Relaxed structures: Pb(111) on Ca-ended CaZrO3(010) (orthorhombic perovskite structure)

The metal film is strained to fit the substrate, and the learned potential PET-MAD placed it. DFT then relaxed the substrate's upper half and the film's two nearest planes, with the rest of the film rigid.

The strained film alone (24 Pb atoms), relaxed in r2SCAN+rVV10:
24
Lattice="0 5.7553 0 -11.1295 0 0 0 0 37.112" pbc="T T F"
Pb -7.956 0.024 22.853
Pb -4.242 0.02 22.874
Pb -0.516 0.03 22.854
Pb -9.814 2.903 22.865
Pb -6.097 2.899 22.854
Pb -2.382 2.901 22.898
Pb -7.95 2.061 25.589
Pb -4.246 2.062 25.591
Pb -0.534 2.063 25.595
Pb -9.804 4.94 25.596
Pb -6.104 4.938 25.59
Pb -2.392 4.94 25.608
Pb -9.807 1.322 28.54
Pb -6.097 1.322 28.54
Pb -2.387 1.322 28.54
Pb -7.952 4.2 28.54
Pb -4.242 4.2 28.54
Pb -0.533 4.2 28.54
Pb -7.952 0.363 31.4
Pb -4.242 0.363 31.4
Pb -0.533 0.363 31.4
Pb -9.807 3.24 31.4
Pb -6.097 3.24 31.4
Pb -2.387 3.24 31.4

The substrate's slab alone (16 Ca, 48 O and 16 Zr atoms), relaxed in r2SCAN+rVV10:
80
Lattice="0 5.7553 0 -11.1295 0 0 0 0 37.112" pbc="T T F"
O -9.42 1.121 5.5
O -3.855 1.121 5.5
O -10.056 3.999 5.5
O -4.492 3.999 5.5
Zr -11.001 0.012 5.963
Zr -5.436 0.012 5.963
Zr -8.476 2.889 5.963
Zr -2.911 2.889 5.963
O -6.766 1.574 6.319
O -1.201 1.574 6.319
O -7.146 4.452 6.319
O -1.581 4.452 6.319
Ca -8.19 0.254 7.749
Ca -2.625 0.254 7.749
Ca -5.721 3.131 7.749
Ca -0.157 3.131 7.749
O -8.982 2.656 7.872
O -3.417 2.656 7.872
O -10.495 5.534 7.872
O -4.93 5.534 7.872
O -6.682 1.706 9.384
O -1.117 1.706 9.384
O -7.23 4.584 9.385
O -1.665 4.584 9.385
Zr -8.345 2.863 9.888
Zr -2.78 2.863 9.888
Zr -5.567 5.741 9.888
Zr -0.002 5.741 9.888
O -9.476 1.181 10.365
O -3.911 1.181 10.365
O -10.001 4.059 10.365
O -4.437 4.059 10.365
O -6.17 0.242 11.867
O -0.605 0.242 11.867
Ca -11.053 2.578 11.867
Ca -5.488 2.578 11.867
O -7.742 3.12 11.867
O -2.177 3.12 11.867
Ca -8.423 5.455 11.867
Ca -2.859 5.455 11.867
O -9.443 1.149 13.403
O -3.878 1.149 13.403
O -10.034 4.026 13.403
O -4.469 4.026 13.403
Zr -11.126 0.002 13.873
Zr -5.561 0.002 13.873
Zr -8.351 2.88 13.874
Zr -2.786 2.88 13.874
O -6.661 1.727 14.332
O -1.097 1.727 14.332
O -7.251 4.605 14.332
O -1.686 4.605 14.332
Ca -8.279 0.304 15.855
Ca -2.714 0.304 15.855
O -8.947 2.634 15.861
O -3.382 2.634 15.861
Ca -5.633 3.182 15.856
Ca -0.068 3.182 15.856
O -10.53 5.512 15.861
O -4.966 5.512 15.861
O -6.604 1.801 17.47
O -1.04 1.801 17.47
O -7.308 4.679 17.47
O -1.744 4.679 17.47
Zr -8.366 2.861 17.902
Zr -2.801 2.861 17.902
Zr -11.111 5.738 17.902
Zr -5.546 5.738 17.902
O -9.388 1.105 18.322
O -3.823 1.105 18.322
O -10.09 3.982 18.322
O -4.525 3.982 18.322
Ca -5.7 2.521 19.669
Ca -0.135 2.521 19.669
Ca -8.213 5.399 19.669
Ca -2.648 5.399 19.669
O -6.106 0.296 19.832
O -0.542 0.296 19.832
O -7.806 3.173 19.832
O -2.242 3.173 19.832

The strained film alone (24 Pb atoms), relaxed in r2SCAN+rVV10:
24
Lattice="0 5.7553 0 -11.1295 0 0 0 0 37.112" pbc="T T F"
Pb -9.838 2.347 22.09
Pb -6.128 2.347 22.09
Pb -2.418 2.347 22.09
Pb -7.983 5.224 22.09
Pb -4.273 5.224 22.09
Pb -0.563 5.224 22.09
Pb -7.982 1.479 24.824
Pb -4.273 1.479 24.824
Pb -0.563 1.479 24.824
Pb -9.837 4.357 24.824
Pb -6.128 4.357 24.824
Pb -2.418 4.357 24.824
Pb -9.835 0.664 27.775
Pb -6.125 0.664 27.775
Pb -2.415 0.664 27.775
Pb -7.98 3.542 27.775
Pb -4.27 3.542 27.775
Pb -0.56 3.542 27.775
Pb -9.835 2.582 30.635
Pb -6.125 2.582 30.635
Pb -2.415 2.582 30.635
Pb -7.98 5.46 30.635
Pb -4.27 5.46 30.635
Pb -0.56 5.46 30.635
